Relaxed structures from a DFT study of the reaction O-MoOCl3* + H2S → O-MoOCl2(SH)* + HCl (co-reactant's ligand exchange; following O-H* + MoOCl4 → O-MoOCl3* + HCl; the grafted Mo is bonded to one O of the surface) on α-cristobalite SiO2(101) with 4.9 single silanols per nm²

They can include metastable forms and reference structures, such as a clean host or a free molecule. Learned potentials proposed many of the starting structures, and made any amorphous part.

A slab (Cl3H15MoO65Si32), relaxed in r2SCAN+rVV10 with the first 40 atoms held:
116
Lattice="12.8567 0 0 -2.0524 12.6918 0 0 0 27.5" pbc="T T F"
H 7.08 2.814 6
H 3.353 5.987 6
H -0.375 9.16 6
H 8.755 12.333 6
H 1.73 0.184 6.474
H 10.859 3.357 6.474
H 7.132 6.53 6.474
H 3.405 9.703 6.474
O 5.86 1.102 7.332
O 2.133 4.275 7.332
O 11.262 7.448 7.332
O 7.535 10.621 7.332
Si 6.589 2.542 7.355
Si 2.862 5.715 7.355
Si -0.866 8.888 7.355
Si 8.264 12.061 7.355
Si 2.254 0.295 7.843
O 9.267 0.518 7.773
Si 11.383 3.467 7.843
O 5.539 3.691 7.773
Si 7.656 6.64 7.843
O 1.812 6.864 7.773
Si 3.929 9.813 7.843
O 10.941 10.037 7.773
O 0 2.816 7.898
O 9.129 5.989 7.898
O 5.402 9.162 7.898
O 1.675 12.335 7.898
Si 5.232 0.017 8.345
O 2.383 1.84 8.29
Si 1.505 3.19 8.345
O 11.512 5.013 8.29
Si 10.634 6.363 8.345
O 7.785 8.186 8.29
Si 6.907 9.536 8.345
O 4.058 11.358 8.29
O 7.806 2.577 8.414
O 4.078 5.75 8.414
O 0.351 8.923 8.414
O 9.481 12.096 8.414
Si 9.102 1.718 8.849
O 10.408 2.67 8.865
Si 5.379 4.894 8.851
O 6.682 5.847 8.864
Si 1.647 8.064 8.853
O 2.952 9.018 8.865
Si 10.779 11.239 8.851
O -0.773 12.193 8.864
O 5.249 0.644 9.834
O 1.559 3.814 9.832
O 10.649 6.994 9.83
O 6.956 10.162 9.827
O 8.874 1.135 10.335
O 5.191 4.332 10.355
O 1.429 7.498 10.351
O 10.578 10.681 10.351
O 0.11 2.115 11.204
O 5.516 8.481 11.245
Si 4.654 0.351 11.3
Si 0.89 3.53 11.267
O 9.277 5.304 11.288
Si 10.033 6.736 11.299
Si 6.322 9.886 11.279
O 1.825 11.624 11.274
O -0.127 4.723 11.621
O 5.296 11.084 11.622
O 3.613 1.529 11.697
O 9.012 7.926 11.673
Si 9.42 1.311 11.847
Si 5.719 4.523 11.875
Si 1.957 7.637 11.875
Si 11.098 10.852 11.874
O 10.891 0.659 11.97
O 3.439 7.021 12.006
O -0.287 10.208 12.031
O 7.179 3.878 12.066
O 9.562 2.867 12.247
Si 12.407 1.078 12.319
O 5.815 6.072 12.311
O 2.064 9.187 12.335
O -1.631 12.41 12.306
O 5.833 0.37 12.396
O 2.052 3.513 12.403
Si 8.72 4.242 12.385
O 11.23 6.752 12.385
Si 4.961 7.441 12.361
O 7.477 9.891 12.402
Si 1.246 10.579 12.363
Si 3.414 2.733 12.742
O 8.411 0.53 12.838
O 4.669 3.725 12.823
Si -0.342 5.852 12.766
O 0.954 6.82 12.845
Si 8.813 9.069 12.813
O 10.079 10.073 12.846
Si 5.104 12.204 12.769
O 12.532 1.855 13.747
O 5.153 8.064 13.846
O 1.449 11.331 13.798
O 8.828 4.855 13.878
H 4.969 8.998 14.004
O 4.92 11.366 14.15
H 9.705 5.049 14.23
O -0.673 5.126 14.181
O 3.227 2.104 14.262
H -0.433 4.195 14.256
O 8.686 8.451 14.296
H 0.081 1.373 14.48
H 7.911 7.915 14.491
H 1.34 10.815 14.603
H 4.646 11.845 14.937
Cl 5.86 1.588 15.4
Cl 1.518 0.195 15.805
Mo 3.616 1.21 15.819
Cl 2.282 11.959 16.863
O 3.38 2.296 17.039

A slab (Cl3H17MoO65SSi32), relaxed in r2SCAN+rVV10 with the first 40 atoms held:
119
Lattice="12.8567 0 0 -2.0524 12.6918 0 0 0 27.5" pbc="T T F"
H 7.08 2.814 6
H 3.353 5.987 6
H -0.375 9.16 6
H 8.755 12.333 6
H 1.73 0.184 6.474
H 10.859 3.357 6.474
H 7.132 6.53 6.474
H 3.405 9.703 6.474
O 5.86 1.102 7.332
O 2.133 4.275 7.332
O 11.262 7.448 7.332
O 7.535 10.621 7.332
Si 6.589 2.542 7.355
Si 2.862 5.715 7.355
Si -0.866 8.888 7.355
Si 8.264 12.061 7.355
Si 2.254 0.295 7.843
O 9.267 0.518 7.773
Si 11.383 3.467 7.843
O 5.539 3.691 7.773
Si 7.656 6.64 7.843
O 1.812 6.864 7.773
Si 3.929 9.813 7.843
O 10.941 10.037 7.773
O 0 2.816 7.898
O 9.129 5.989 7.898
O 5.402 9.162 7.898
O 1.675 12.335 7.898
Si 5.232 0.017 8.345
O 2.383 1.84 8.29
Si 1.505 3.19 8.345
O 11.512 5.013 8.29
Si 10.634 6.363 8.345
O 7.785 8.186 8.29
Si 6.907 9.536 8.345
O 4.058 11.358 8.29
O 7.806 2.577 8.414
O 4.078 5.75 8.414
O 0.351 8.923 8.414
O 9.481 12.096 8.414
Si 9.101 1.719 8.846
Si 5.379 4.894 8.849
Si 1.649 8.065 8.85
O 10.41 2.668 8.866
O 6.682 5.847 8.864
O 2.952 9.02 8.864
Si 10.778 11.239 8.853
O -0.773 12.192 8.864
O 5.253 0.635 9.841
O 1.554 3.807 9.834
O 10.659 6.982 9.838
O 6.955 10.172 9.822
O 8.852 1.144 10.332
O 5.188 4.322 10.345
O 1.447 7.482 10.342
O 10.575 10.686 10.355
O 5.531 8.477 11.233
Si 4.654 0.359 11.311
O 0.135 2.119 11.261
Si 0.911 3.538 11.283
O 9.284 5.28 11.282
Si 10.039 6.712 11.304
Si 6.326 9.886 11.274
O 1.835 11.629 11.302
O -0.111 4.732 11.631
O 5.29 11.076 11.625
O 3.628 1.548 11.701
O 9.02 7.902 11.68
Si 9.426 1.303 11.833
O 10.892 0.637 11.908
Si 5.734 4.508 11.859
Si 1.995 7.647 11.856
Si 11.099 10.839 11.88
O 7.189 3.839 12.026
O 3.47 7.014 12.004
O -0.283 10.199 12.017
Si 12.392 1.055 12.33
O 9.584 2.852 12.264
O 5.859 6.061 12.276
Si 4.997 7.423 12.346
O 2.107 9.202 12.28
O -1.642 12.394 12.333
O 5.832 0.365 12.42
O 2.079 3.545 12.407
Si 8.718 4.221 12.375
O 11.219 6.697 12.413
O 7.488 9.89 12.389
Si 1.242 10.564 12.373
O 8.424 0.522 12.835
Si 3.43 2.741 12.766
O 4.69 3.736 12.823
Si -0.301 5.87 12.772
O 0.984 6.847 12.833
Si 8.812 9.054 12.812
O 10.088 10.043 12.845
Si 5.114 12.204 12.763
O 12.467 1.686 13.83
O 5.217 8.033 13.835
O 8.778 4.834 13.869
O 1.282 11.178 13.876
H 12.17 2.591 13.976
H 4.975 8.949 14.015
O -0.571 5.147 14.204
H 9.617 5.123 14.239
O 4.923 11.375 14.152
H 2.109 11.505 14.25
O 3.233 2.1 14.256
O 8.65 8.436 14.292
H 7.82 7.993 14.495
H 0.181 4.978 14.785
H 4.913 11.863 14.981
H 0.013 12.156 15.215
H 0.684 0.837 15.321
Cl 4.95 0.437 16.04
O 4.729 3.516 16.021
Mo 3.565 2.336 16.08
S 1.541 0.246 16.184
Cl 1.649 3.681 16.193
Cl 3.419 2.089 18.361

A slab (Cl3H17MoO65SSi32), relaxed in r2SCAN+rVV10 with the first 40 atoms held:
119
Lattice="12.8567 0 0 -2.0524 12.6918 0 0 0 27.5" pbc="T T F"
H 7.08 2.814 6
H 3.353 5.987 6
H -0.375 9.16 6
H 8.755 12.333 6
H 1.73 0.184 6.474
H 10.859 3.357 6.474
H 7.132 6.53 6.474
H 3.405 9.703 6.474
O 5.86 1.102 7.332
O 2.133 4.275 7.332
O 11.262 7.448 7.332
O 7.535 10.621 7.332
Si 6.589 2.542 7.355
Si 2.862 5.715 7.355
Si -0.866 8.888 7.355
Si 8.264 12.061 7.355
Si 2.254 0.295 7.843
O 9.267 0.518 7.773
Si 11.383 3.467 7.843
O 5.539 3.691 7.773
Si 7.656 6.64 7.843
O 1.812 6.864 7.773
Si 3.929 9.813 7.843
O 10.941 10.037 7.773
O 0 2.816 7.898
O 9.129 5.989 7.898
O 5.402 9.162 7.898
O 1.675 12.335 7.898
Si 5.232 0.017 8.345
O 2.383 1.84 8.29
Si 1.505 3.19 8.345
O 11.512 5.013 8.29
Si 10.634 6.363 8.345
O 7.785 8.186 8.29
Si 6.907 9.536 8.345
O 4.058 11.358 8.29
O 7.806 2.577 8.414
O 4.078 5.75 8.414
O 0.351 8.923 8.414
O 9.481 12.096 8.414
Si 9.102 1.719 8.847
Si 5.379 4.894 8.849
O 10.409 2.67 8.865
O 6.681 5.847 8.864
Si 1.649 8.065 8.851
O 2.952 9.02 8.864
Si 10.777 11.239 8.85
O -0.773 12.19 8.865
O 5.253 0.632 9.843
O 1.548 3.809 9.834
O 10.659 6.987 9.835
O 6.956 10.173 9.822
O 8.872 1.143 10.336
O 5.189 4.321 10.347
O 1.452 7.489 10.346
O 10.555 10.676 10.344
O 5.535 8.481 11.237
Si 4.663 0.356 11.317
O 0.151 2.112 11.271
Si 0.912 3.537 11.286
O 9.292 5.278 11.274
Si 10.04 6.713 11.3
Si 6.332 9.889 11.276
O 1.847 11.626 11.318
O -0.112 4.727 11.643
O 5.298 11.08 11.629
O 3.634 1.545 11.707
O 9.014 7.897 11.68
Si 9.444 1.304 11.839
O 10.911 0.644 11.935
Si 5.742 4.51 11.858
Si 1.997 7.65 11.863
Si 11.103 10.822 11.859
O 7.198 3.843 12.022
O 3.473 7.02 12.008
O -0.281 10.169 11.957
Si 12.422 1.042 12.345
O 9.594 2.855 12.265
O 5.861 6.062 12.275
Si 5.001 7.426 12.349
O 2.107 9.203 12.299
O -1.618 12.374 12.309
O 5.844 0.373 12.422
O 2.094 3.558 12.398
Si 8.728 4.222 12.371
O 11.222 6.705 12.406
O 7.497 9.894 12.387
Si 1.226 10.557 12.369
O 8.436 0.525 12.836
Si 3.437 2.748 12.758
O 4.703 3.732 12.828
Si -0.304 5.874 12.775
O 0.986 6.844 12.835
Si 8.818 9.052 12.811
O 10.101 10.032 12.84
Si 5.124 12.209 12.768
O 12.555 1.635 13.85
O 5.225 8.031 13.838
O 8.789 4.843 13.863
O 1.177 11.171 13.868
H 12.204 2.509 14.048
H 4.984 8.947 14.022
H 9.635 5.11 14.235
O -0.589 5.174 14.215
O 4.939 11.381 14.157
O 3.224 2.111 14.253
O 8.657 8.44 14.294
H 1.952 11.569 14.283
H 7.835 7.981 14.492
H 0.161 4.975 14.786
H -0.444 12.422 14.884
H 4.861 11.874 14.978
Cl 4.863 0.363 16.014
S 1.363 0.286 16.086
Mo 3.501 2.297 16.081
O 4.716 3.422 16.135
Cl 1.665 3.73 16.184
H 0.047 12.049 16.719
Cl 3.231 1.907 18.338

A slab (Cl3H17MoO65SSi32), relaxed in r2SCAN+rVV10 with the first 40 atoms held:
119
Lattice="12.8567 0 0 -2.0524 12.6918 0 0 0 27.5" pbc="T T F"
H 7.08 2.814 6
H 3.353 5.987 6
H -0.375 9.16 6
H 8.755 12.333 6
H 1.73 0.184 6.474
H 10.859 3.357 6.474
H 7.132 6.53 6.474
H 3.405 9.703 6.474
O 5.86 1.102 7.332
O 2.133 4.275 7.332
O 11.262 7.448 7.332
O 7.535 10.621 7.332
Si 6.589 2.542 7.355
Si 2.862 5.715 7.355
Si -0.866 8.888 7.355
Si 8.264 12.061 7.355
Si 2.254 0.295 7.843
O 9.267 0.518 7.773
Si 11.383 3.467 7.843
O 5.539 3.691 7.773
Si 7.656 6.64 7.843
O 1.812 6.864 7.773
Si 3.929 9.813 7.843
O 10.941 10.037 7.773
O 0 2.816 7.898
O 9.129 5.989 7.898
O 5.402 9.162 7.898
O 1.675 12.335 7.898
Si 5.232 0.017 8.345
O 2.383 1.84 8.29
Si 1.505 3.19 8.345
O 11.512 5.013 8.29
Si 10.634 6.363 8.345
O 7.785 8.186 8.29
Si 6.907 9.536 8.345
O 4.058 11.358 8.29
O 7.806 2.577 8.414
O 4.078 5.75 8.414
O 0.351 8.923 8.414
O 9.481 12.096 8.414
Si 9.102 1.718 8.846
Si 5.38 4.895 8.85
Si 10.778 11.238 8.849
O 10.409 2.669 8.865
O 6.681 5.849 8.863
Si 1.648 8.064 8.852
O 2.952 9.019 8.864
O -0.773 12.192 8.865
O 5.255 0.634 9.841
O 1.538 3.809 9.836
O 10.654 7.009 9.822
O 6.956 10.168 9.825
O 8.875 1.127 10.33
O 1.439 7.484 10.343
O 10.565 10.671 10.343
O 5.207 4.325 10.352
O 5.525 8.487 11.246
Si 4.66 0.356 11.312
O 0.158 2.117 11.281
Si 0.914 3.546 11.298
O 9.319 5.29 11.269
Si 10.046 6.736 11.291
Si 6.331 9.889 11.281
O 1.845 11.624 11.306
O 5.303 11.087 11.631
O 3.631 1.543 11.702
O -0.106 4.731 11.671
O 9.001 7.904 11.672
Si 9.443 1.303 11.833
O 10.906 0.627 11.944
Si 5.755 4.522 11.865
Si 1.987 7.637 11.859
Si 11.101 10.825 11.861
O 7.22 3.881 12.049
O 3.464 7.006 11.987
O -0.282 10.179 11.986
O 9.598 2.855 12.232
Si 12.415 1.049 12.337
O 5.854 6.074 12.288
O 2.11 9.195 12.283
O -1.623 12.379 12.305
O 5.838 0.373 12.42
O 2.108 3.562 12.398
Si 8.763 4.234 12.37
O 11.246 6.775 12.372
Si 4.982 7.43 12.351
O 7.49 9.892 12.399
Si 1.237 10.551 12.359
O 8.432 0.535 12.838
Si 3.449 2.75 12.753
O 4.722 3.725 12.825
Si -0.325 5.894 12.784
O 0.983 6.843 12.844
Si 8.817 9.052 12.81
O 10.09 10.047 12.839
Si 5.122 12.216 12.767
O 12.518 1.79 13.78
O 5.17 8.033 13.844
O 8.888 4.85 13.86
O 1.24 11.17 13.865
H 4.974 8.961 14.019
H 9.774 5.007 14.211
O -0.706 5.249 14.222
O 4.929 11.393 14.159
O 3.25 2.106 14.25
O 8.688 8.441 14.296
H 2.058 11.494 14.26
H 7.969 7.827 14.471
H 12.296 1.298 14.575
H -0.157 4.535 14.563
H 4.833 11.894 14.974
H -0.096 12.193 14.962
S 1.409 0.248 15.95
Cl 4.895 0.39 16.039
Mo 3.526 2.32 16.076
O 4.727 3.458 16.126
Cl 1.671 3.709 16.158
H -0.248 12.09 16.911
Cl 3.232 1.921 18.331

A slab (Cl3H17MoO65SSi32), relaxed in r2SCAN+rVV10 with the first 40 atoms held:
119
Lattice="12.8567 0 0 -2.0524 12.6918 0 0 0 27.5" pbc="T T F"
H 7.08 2.814 6
H 3.353 5.987 6
H -0.375 9.16 6
H 8.755 12.333 6
H 1.73 0.184 6.474
H 10.859 3.357 6.474
H 7.132 6.53 6.474
H 3.405 9.703 6.474
O 5.86 1.102 7.332
O 2.133 4.275 7.332
O 11.262 7.448 7.332
O 7.535 10.621 7.332
Si 6.589 2.542 7.355
Si 2.862 5.715 7.355
Si -0.866 8.888 7.355
Si 8.264 12.061 7.355
Si 2.254 0.294 7.843
O 9.266 0.518 7.774
Si 11.383 3.467 7.843
O 5.539 3.691 7.774
Si 7.656 6.64 7.843
O 1.812 6.864 7.774
Si 3.929 9.813 7.843
O 10.942 10.037 7.774
O 0 2.816 7.898
O 9.129 5.989 7.898
O 5.402 9.162 7.898
O 1.675 12.335 7.898
Si 5.232 0.017 8.345
O 2.383 1.84 8.29
Si 1.505 3.19 8.345
O 11.512 5.013 8.29
Si 10.634 6.363 8.345
O 7.785 8.186 8.29
Si 6.907 9.536 8.345
O 4.058 11.358 8.29
O 7.806 2.577 8.414
O 4.078 5.75 8.414
O 0.351 8.923 8.414
O 9.48 12.096 8.414
Si 9.101 1.719 8.846
Si 5.378 4.894 8.848
O 10.41 2.668 8.867
O 6.681 5.847 8.864
Si 1.649 8.065 8.851
O 2.952 9.02 8.864
Si 10.778 11.239 8.853
O -0.773 12.193 8.865
O 5.253 0.636 9.84
O 1.555 3.808 9.834
O 10.659 6.983 9.837
O 6.954 10.172 9.823
O 8.853 1.146 10.333
O 5.187 4.319 10.344
O 1.449 7.483 10.344
O 10.575 10.686 10.355
O 5.528 8.483 11.239
Si 4.656 0.363 11.311
O 0.138 2.121 11.263
Si 0.913 3.54 11.284
O 9.284 5.281 11.278
Si 10.039 6.713 11.303
Si 6.328 9.889 11.278
O 1.841 11.631 11.308
O -0.109 4.735 11.631
O 5.295 11.081 11.632
O 3.628 1.551 11.7
O 9.02 7.904 11.679
Si 9.428 1.306 11.834
O 10.894 0.64 11.908
Si 5.736 4.508 11.856
Si 1.996 7.647 11.859
Si 11.101 10.84 11.879
O 7.191 3.838 12.022
O 3.47 7.014 12.008
O -0.281 10.2 12.014
Si 12.395 1.056 12.33
O 9.589 2.856 12.263
O 5.863 6.062 12.268
Si 4.999 7.422 12.348
O 2.109 9.202 12.282
O -1.639 12.394 12.332
O 5.836 0.377 12.418
O 2.082 3.548 12.408
Si 8.72 4.222 12.372
O 11.219 6.698 12.413
O 7.491 9.891 12.39
Si 1.244 10.564 12.376
O 8.428 0.529 12.838
Si 3.432 2.744 12.765
O 4.693 3.737 12.823
Si -0.301 5.872 12.773
O 0.983 6.849 12.836
Si 8.816 9.054 12.812
O 10.092 10.044 12.846
Si 5.115 12.213 12.767
O 12.47 1.685 13.832
O 5.222 8.021 13.84
O 8.776 4.838 13.865
O 1.277 11.176 13.879
H 12.162 2.586 13.978
H 4.977 8.933 14.03
O -0.572 5.149 14.205
H 9.618 5.11 14.243
O 4.918 11.39 14.158
O 3.236 2.1 14.255
O 8.658 8.436 14.293
H 2.103 11.505 14.254
H 7.837 7.974 14.492
H 0.181 4.979 14.783
H 4.842 11.891 14.976
H 0.011 12.164 15.232
H 0.689 0.85 15.329
Cl 4.95 0.434 16.046
O 4.749 3.514 16.007
Mo 3.575 2.345 16.076
S 1.545 0.264 16.195
Cl 1.671 3.703 16.191
Cl 3.436 2.108 18.359

A slab (Cl2H16MoO65SSi32), relaxed in r2SCAN+rVV10 with the first 40 atoms held:
117
Lattice="12.8567 0 0 -2.0524 12.6918 0 0 0 27.5" pbc="T T F"
H 7.08 2.814 6
H 3.353 5.987 6
H -0.375 9.16 6
H 8.755 12.333 6
H 1.73 0.184 6.474
H 10.859 3.357 6.474
H 7.132 6.53 6.474
H 3.405 9.703 6.474
O 5.86 1.102 7.332
O 2.133 4.275 7.332
O 11.262 7.448 7.332
O 7.535 10.621 7.332
Si 6.589 2.542 7.355
Si 2.862 5.715 7.355
Si -0.866 8.888 7.355
Si 8.264 12.061 7.355
Si 2.254 0.295 7.843
O 9.267 0.518 7.773
Si 11.383 3.467 7.843
O 5.539 3.691 7.773
Si 7.656 6.64 7.843
O 1.812 6.864 7.773
Si 3.929 9.813 7.843
O 10.941 10.037 7.773
O 0 2.816 7.898
O 9.129 5.989 7.898
O 5.402 9.162 7.898
O 1.675 12.335 7.898
Si 5.232 0.017 8.345
O 2.383 1.84 8.29
Si 1.505 3.19 8.345
O 11.512 5.013 8.29
Si 10.634 6.363 8.345
O 7.785 8.186 8.29
Si 6.907 9.536 8.345
O 4.058 11.358 8.29
O 7.806 2.577 8.414
O 4.078 5.75 8.414
O 0.351 8.923 8.414
O 9.481 12.096 8.414
Si 9.102 1.718 8.848
Si 5.379 4.895 8.849
O 10.409 2.67 8.865
O 6.682 5.847 8.865
Si 1.647 8.064 8.854
O 2.952 9.018 8.865
Si 10.779 11.239 8.85
O -0.772 12.193 8.865
O 5.238 0.643 9.836
O 1.562 3.821 9.829
O 10.649 6.997 9.828
O 6.96 10.162 9.826
O 8.874 1.134 10.334
O 1.43 7.492 10.349
O 5.196 4.33 10.354
O 10.58 10.68 10.351
O 0.131 2.117 11.206
O 5.512 8.494 11.248
Si 4.665 0.357 11.314
Si 0.899 3.537 11.266
O 9.28 5.311 11.29
Si 10.036 6.743 11.299
Si 6.325 9.896 11.28
O 1.859 11.62 11.316
O -0.126 4.722 11.622
O 5.309 11.103 11.614
O 3.617 1.53 11.717
O 9.015 7.932 11.673
Si 9.432 1.312 11.842
Si 5.731 4.531 11.869
Si 1.96 7.632 11.873
Si -1.754 10.851 11.872
O 10.904 0.661 11.953
O 3.444 7.015 11.999
O -0.282 10.206 12.028
O 7.188 3.882 12.074
O 9.575 2.871 12.236
Si 12.418 1.079 12.314
O 5.823 6.079 12.301
O 2.068 9.181 12.329
O -1.623 12.409 12.304
O 5.862 0.406 12.391
O 2.07 3.534 12.395
Si 8.734 4.243 12.384
O 11.237 6.759 12.381
Si 4.961 7.445 12.359
O 7.48 9.896 12.402
Si 1.248 10.571 12.384
Si 3.421 2.744 12.749
O 8.432 0.534 12.843
O 4.693 3.722 12.828
Si -0.341 5.854 12.765
O 0.96 6.813 12.844
Si 8.815 9.075 12.814
O 10.083 10.077 12.846
Si 5.117 12.216 12.769
O 12.54 1.858 13.741
O 5.153 8.058 13.847
O 1.422 11.294 13.835
O 8.843 4.846 13.882
H 4.95 8.986 14.017
O 4.915 11.38 14.144
H 9.72 5.036 14.235
O -0.685 5.13 14.178
O 3.227 2.154 14.282
H -0.429 4.204 14.265
O 8.689 8.457 14.298
H 0.017 1.353 14.494
H 7.91 7.931 14.499
H 5.806 2.438 14.593
H 0.987 10.895 14.593
H 4.563 11.878 14.891
S 5.805 1.519 15.582
Cl 1.454 0.105 15.772
Mo 3.44 1.332 15.912
O 3.089 2.527 17.006
Cl 2.2 12.315 17.238

A slab (Cl2H16MoO65SSi32), relaxed in r2SCAN+rVV10 with the first 40 atoms held:
117
Lattice="12.8567 0 0 -2.0524 12.6918 0 0 0 27.5" pbc="T T F"
H 7.08 2.814 6
H 3.353 5.987 6
H -0.375 9.16 6
H 8.755 12.333 6
H 1.73 0.184 6.474
H 10.859 3.357 6.474
H 7.132 6.53 6.474
H 3.405 9.703 6.474
O 5.86 1.102 7.332
O 2.133 4.275 7.332
O 11.262 7.448 7.332
O 7.535 10.621 7.332
Si 6.589 2.542 7.355
Si 2.862 5.715 7.355
Si -0.866 8.888 7.355
Si 8.264 12.061 7.355
Si 2.254 0.295 7.843
O 9.267 0.518 7.773
Si 11.383 3.467 7.843
O 5.539 3.691 7.773
Si 7.656 6.64 7.843
O 1.812 6.864 7.773
Si 3.929 9.813 7.843
O 10.941 10.037 7.773
O 0 2.816 7.898
O 9.129 5.989 7.898
O 5.402 9.162 7.898
O 1.675 12.335 7.898
Si 5.232 0.017 8.345
O 2.383 1.84 8.29
Si 1.505 3.19 8.345
O 11.512 5.013 8.29
Si 10.634 6.363 8.345
O 7.785 8.186 8.29
Si 6.907 9.536 8.345
O 4.058 11.358 8.29
O 7.806 2.577 8.414
O 4.078 5.75 8.414
O 0.351 8.923 8.414
O 9.481 12.096 8.414
Si 9.101 1.718 8.848
O 10.408 2.669 8.865
Si 5.378 4.894 8.851
O 6.681 5.847 8.865
Si 1.647 8.064 8.852
O 2.953 9.017 8.865
Si 10.783 11.239 8.855
O -0.774 12.198 8.862
O 5.241 0.665 9.822
O 1.558 3.823 9.827
O 10.643 6.994 9.83
O 6.945 10.16 9.83
O 8.859 1.134 10.333
O 1.427 7.488 10.344
O 5.189 4.326 10.354
O 10.628 10.683 10.364
O 0.077 2.158 11.201
O 1.825 11.624 11.24
Si 4.63 0.362 11.279
Si 0.882 3.558 11.262
O 9.262 5.324 11.304
Si 10.026 6.753 11.302
O 5.519 8.474 11.259
Si 6.314 9.885 11.285
O -0.12 4.765 11.61
O 5.274 11.074 11.631
O 3.58 1.529 11.68
O 9.012 7.953 11.666
Si 9.404 1.316 11.844
Si 5.709 4.51 11.876
Si 1.96 7.643 11.865
Si -1.744 10.89 11.898
O 10.873 0.664 11.963
O 3.436 7.009 12.001
O 7.172 3.873 12.081
O -0.267 10.287 12.144
O 9.551 2.872 12.24
Si 12.381 1.115 12.312
O 5.803 6.056 12.317
O 2.096 9.201 12.281
O -1.644 12.458 12.295
O 5.823 0.399 12.364
O 2.047 3.531 12.395
Si 8.714 4.249 12.392
O 11.224 6.777 12.386
Si 4.954 7.428 12.366
O 7.469 9.905 12.407
Si 1.292 10.597 12.383
Si 3.39 2.722 12.742
O 8.395 0.53 12.837
O 4.671 3.69 12.826
Si -0.344 5.883 12.766
O 0.948 6.854 12.847
Si 8.817 9.094 12.81
O 10.07 10.112 12.843
Si 5.078 12.219 12.75
O 12.495 1.903 13.735
O 1.578 11.273 13.843
O 8.825 4.847 13.891
O 5.144 8.037 13.857
H 4.978 8.971 14.026
O 4.817 11.415 14.148
O 3.176 2.084 14.248
H 9.703 5.041 14.24
O -0.682 5.144 14.172
H 2.448 11.08 14.213
H -0.426 4.218 14.25
O 8.7 8.47 14.292
H -0.06 1.389 14.496
H 7.954 7.895 14.483
H 5.733 2.331 14.625
H 4.667 11.99 14.913
S 5.694 1.417 15.616
Cl -0.703 12.659 15.598
Mo 3.305 1.178 15.851
O 2.908 2.331 16.972
Cl 2.059 12.157 17.169

A slab (Cl2H16MoO65SSi32), relaxed in r2SCAN+rVV10 with the first 40 atoms held:
117
Lattice="12.8567 0 0 -2.0524 12.6918 0 0 0 27.5" pbc="T T F"
H 7.08 2.814 6
H 3.353 5.987 6
H -0.375 9.16 6
H 8.755 12.333 6
H 1.73 0.184 6.474
H 10.859 3.357 6.474
H 7.132 6.53 6.474
H 3.405 9.703 6.474
O 5.86 1.102 7.332
O 2.133 4.275 7.332
O 11.262 7.448 7.332
O 7.535 10.621 7.332
Si 6.589 2.542 7.355
Si 2.862 5.715 7.355
Si -0.866 8.888 7.355
Si 8.264 12.061 7.355
Si 2.254 0.295 7.843
O 9.267 0.518 7.773
Si 11.383 3.467 7.843
O 5.539 3.691 7.773
Si 7.656 6.64 7.843
O 1.812 6.864 7.773
Si 3.929 9.813 7.843
O 10.941 10.037 7.773
O 0 2.816 7.898
O 9.129 5.989 7.898
O 5.402 9.162 7.898
O 1.675 12.335 7.898
Si 5.232 0.017 8.345
O 2.383 1.84 8.29
Si 1.505 3.19 8.345
O 11.512 5.013 8.29
Si 10.634 6.363 8.345
O 7.785 8.186 8.29
Si 6.907 9.536 8.345
O 4.058 11.358 8.29
O 7.806 2.577 8.414
O 4.078 5.75 8.414
O 0.351 8.923 8.414
O 9.481 12.096 8.414
Si 5.377 4.896 8.847
Si 1.65 8.066 8.85
Si 9.102 1.719 8.85
O 10.409 2.669 8.866
O 6.683 5.845 8.865
O 2.953 9.021 8.864
Si 10.778 11.238 8.854
O -0.773 12.191 8.865
O 5.244 0.645 9.835
O 1.535 3.813 9.835
O 10.685 6.979 9.833
O 6.962 10.171 9.822
O 8.862 1.15 10.34
O 1.451 7.49 10.343
O 5.17 4.341 10.352
O 10.576 10.671 10.354
O 0.144 2.101 11.243
O 5.55 8.464 11.228
Si 4.664 0.356 11.309
Si 0.897 3.531 11.289
O 9.28 5.3 11.286
Si 10.073 6.713 11.299
Si 6.33 9.883 11.271
O 1.838 11.631 11.296
O 9.048 7.911 11.642
O 5.297 11.066 11.625
O 3.628 1.534 11.717
O -0.127 4.711 11.672
O 10.896 0.656 11.931
Si 9.423 1.304 11.851
Si 5.733 4.518 11.858
Si 1.985 7.651 11.863
Si 11.099 10.824 11.879
O 7.189 3.856 12.004
O 3.467 7.029 12.008
O -0.28 10.189 12.028
Si 12.405 1.057 12.333
O 9.551 2.853 12.292
O 5.846 6.062 12.316
O 2.1 9.204 12.301
O -1.646 12.378 12.323
O 5.858 0.38 12.39
O 2.092 3.539 12.391
Si 8.722 4.235 12.375
O 11.24 6.713 12.412
Si 4.992 7.435 12.353
O 7.497 9.891 12.386
Si 1.25 10.575 12.369
O 8.431 0.5 12.84
Si 3.432 2.744 12.754
O 4.711 3.714 12.835
Si -0.294 5.861 12.813
O 0.975 6.86 12.833
Si 8.813 9.037 12.783
Si 5.11 12.19 12.772
O 10.094 10.02 12.856
O 12.48 1.807 13.77
O 5.212 8.08 13.83
O 1.426 11.297 13.819
O 8.893 4.8 13.882
H 4.905 8.98 13.999
H 8.807 5.74 14.068
O 8.572 8.308 14.215
O 4.908 11.36 14.152
O 3.241 2.147 14.284
O -0.406 5.223 14.288
H 11.983 4.389 14.386
H 0.008 1.332 14.517
H 7.659 8.306 14.522
H 5.82 2.419 14.582
H 0.998 10.896 14.58
H 4.551 11.866 14.893
S 5.821 1.506 15.576
Cl 1.472 0.094 15.779
Mo 3.454 1.323 15.913
O 3.112 2.514 17.012
Cl 2.221 12.302 17.232
